Relaxed crystal structures

NiAl2O4 (P4122), relaxed in r2SCAN:
{"group": "P4_122", "cell": {"a": 5.693, "c": 7.991}, "sites": [["Ni", "4a", 0, 0.2471, 0], ["Al", "4b", 0.5, 0.2455, 0], ["Al", "4c", 0.255, 0.255, 0.375], ["O", "8d", 0.9896, 0.2667, 0.2569], ["O", "8d", 0.5085, 0.266, 0.2384]]}

Mg3NiO4 (I4/mmm), relaxed in PBEsol:
{"group": "I4/mmm", "cell": {"a": 4.191, "c": 8.346}, "sites": [["Ni", "2a", 0, 0, 0], ["Mg", "2b", 0, 0, 0.5], ["Mg", "4d", 0, 0.5, 0.25], ["O", "4c", 0, 0.5, 0], ["O", "4e", 0, 0, 0.2493]]}

NiAl2O4 (I-42d), relaxed in r2SCAN:
{"group": "I-42d", "cell": {"a": 8.018, "c": 16.112}, "sites": [["Al", "4a", 0, 0, 0], ["Al", "4b", 0, 0, 0.5], ["Al", "8d", 0.2449, 0.25, 0.125], ["Ni", "16e", 0.1256, 0.1235, 0.3126], ["Al", "16e", 0.1268, 0.8751, 0.1884], ["O", "16e", 0.129, 0.8686, 0.3056], ["O", "16e", 0.1129, 0.1129, 0.1854], ["O", "16e", 0.1188, 0.8633, 0.0672], ["O", "16e", 0.1195, 0.1394, 0.4373]]}

NiAl2O4 (P4122), relaxed in PBEsol:
{"group": "P4_122", "cell": {"a": 5.687, "c": 8}, "sites": [["Ni", "4a", 0, 0.2475, 0], ["Al", "4b", 0.5, 0.2449, 0], ["Al", "4c", 0.2546, 0.2546, 0.375], ["O", "8d", 0.9891, 0.2653, 0.2556], ["O", "8d", 0.5088, 0.2654, 0.2385]]}

NiCoAlO4 (I-42d), relaxed in r2SCAN:
{"group": "I-42d", "cell": {"a": 8.02, "c": 16.097}, "sites": [["Al", "4a", 0, 0, 0], ["Al", "4b", 0, 0, 0.5], ["Al", "8d", 0.247, 0.25, 0.125], ["Ni", "16e", 0.1258, 0.1238, 0.3124], ["Co", "16e", 0.1241, 0.8753, 0.1867], ["O", "16e", 0.1283, 0.8706, 0.3059], ["O", "16e", 0.1151, 0.1142, 0.1858], ["O", "16e", 0.1197, 0.8647, 0.0666], ["O", "16e", 0.121, 0.1379, 0.437]]}

Ni2GaAl3O8 (P4122), relaxed in r2SCAN:
{"group": "P4_122", "cell": {"a": 8.103, "c": 8.041}, "sites": [["Ga", "4a", 0, 0.754, 0], ["Al", "4b", 0.5, 0.2549, 0], ["Al", "4c", 0.3753, 0.3753, 0.375], ["Al", "4c", 0.871, 0.871, 0.375], ["Ni", "8d", 0.8758, 0.6235, 0.6238], ["O", "8d", 0.8571, 0.6239, 0.877], ["O", "8d", 0.1257, 0.8909, 0.8606], ["O", "8d", 0.3621, 0.1283, 0.8831], ["O", "8d", 0.6197, 0.3865, 0.863]]}

BeNi4Al6SiO16 (I-42d), relaxed in r2SCAN:
{"group": "I-42d", "cell": {"a": 7.957, "c": 15.918}, "sites": [["Be", "4a", 0, 0, 0], ["Si", "4b", 0, 0, 0.5], ["Al", "8d", 0.2438, 0.25, 0.125], ["Ni", "16e", 0.124, 0.1253, 0.3122], ["Al", "16e", 0.1219, 0.8718, 0.1869], ["O", "16e", 0.1296, 0.8712, 0.3055], ["O", "16e", 0.1155, 0.1113, 0.1861], ["O", "16e", 0.1198, 0.8652, 0.0666], ["O", "16e", 0.1118, 0.1293, 0.441]]}

MgNi4Al6SiO16 (I-42d), relaxed in r2SCAN:
{"group": "I-42d", "cell": {"a": 8.055, "c": 16.118}, "sites": [["Mg", "4a", 0, 0, 0], ["Si", "4b", 0, 0, 0.5], ["Al", "8d", 0.2439, 0.25, 0.125], ["Ni", "16e", 0.1248, 0.119, 0.3122], ["Al", "16e", 0.1278, 0.8728, 0.1865], ["O", "16e", 0.1302, 0.868, 0.3046], ["O", "16e", 0.1131, 0.1119, 0.1848], ["O", "16e", 0.1367, 0.8572, 0.0708], ["O", "16e", 0.1108, 0.1259, 0.4412]]}

Ni2GaAl3O8 (C2221), relaxed in r2SCAN:
{"group": "C222_1", "cell": {"a": 8.1, "b": 8.106, "c": 8.041}, "sites": [["Ga", "4b", 0, 0.7542, 0.25], ["Al", "4a", 0.7549, 0, 0], ["Al", "8c", 0.3734, 0.3728, 0.6253], ["Ni", "8c", 0.8768, 0.6246, 0.8745], ["O", "8c", 0.8586, 0.6232, 0.1276], ["O", "8c", 0.125, 0.8901, 0.1104], ["O", "8c", 0.8711, 0.3607, 0.3825], ["O", "8c", 0.6127, 0.6204, 0.3632]]}
